Relaxed structures: Fm-3m Pt(110) on Fd-3m Ge(110)

2 cells of Pt(110) on 1 of Ge(110), with [001] along [1-10]; the film is strained by +1.7% and +1.7% in the plane and −1.7% along its normal. The learned potential PET-MAD placed the film on the substrate, for up to three pairs of terminations. DFT then relaxed up to 6 Å on each side of the interface, with the rest of the substrate held and the rest of the film rigid, and the same atoms of each slab alone.

The interface (Ge22H2Pt18), relaxed in r2SCAN+rVV10:
42
Lattice="4.0008 0 0 0 5.658 0 0 0 48" pbc="T T F"
H 0.011 1.942 7.292
H 2.002 5.136 7.288
Ge 0.004 2.852 8.534
Ge 2.004 4.229 8.534
Ge 2.004 0.001 10.506
Ge 0.004 1.418 10.505
Ge 0.002 2.829 12.508
Ge 2.003 4.246 12.507
Ge 2 0 14.508
Ge 0 1.415 14.508
Ge 0 2.829 16.509
Ge 2 4.244 16.509
Ge 2 0 18.509
Ge 0 1.415 18.509
Ge 0 2.829 20.51
Ge 2 4.244 20.51
Ge 2 0 22.51
Ge 0 1.415 22.51
Ge 3.999 2.839 24.504
Ge 1.995 4.234 24.504
Ge 3.958 1.441 26.511
Ge 2.021 5.64 26.504
Ge 3.049 2.196 28.782
Ge 2.896 4.907 28.785
Pt 0.967 3.563 29.748
Pt 0.977 0.734 29.755
Pt 2.958 2.15 31.287
Pt 2.982 4.986 31.287
Pt 0.97 0.74 32.655
Pt 0.97 3.569 32.659
Pt 2.977 2.156 34.007
Pt 2.963 4.984 34.007
Pt 0.97 0.741 35.387
Pt 0.97 3.57 35.387
Pt 2.971 2.155 36.723
Pt 2.971 4.984 36.723
Pt 0.973 0.741 38.067
Pt 0.973 3.57 38.067
Pt 2.979 2.154 39.574
Pt 2.979 4.983 39.574
Pt 0.98 0.738 40.688
Pt 0.98 3.567 40.688

The strained slab of Fm-3m Pt(110) alone (Pt18), relaxed in r2SCAN+rVV10:
18
Lattice="4.0008 0 0 0 5.658 0 0 0 24" pbc="T T F"
Pt 0.972 0.741 6.707
Pt 0.972 3.57 6.707
Pt 2.97 2.157 7.818
Pt 2.97 4.986 7.818
Pt 0.965 0.747 9.329
Pt 0.965 3.575 9.329
Pt 2.964 2.162 10.635
Pt 2.964 4.991 10.635
Pt 0.963 0.748 12.014
Pt 0.963 3.577 12.014
Pt 2.964 2.162 13.349
Pt 2.964 4.991 13.349
Pt 0.965 0.747 14.693
Pt 0.965 3.576 14.693
Pt 2.971 2.161 16.201
Pt 2.971 4.99 16.201
Pt 0.972 0.745 17.315
Pt 0.972 3.574 17.315
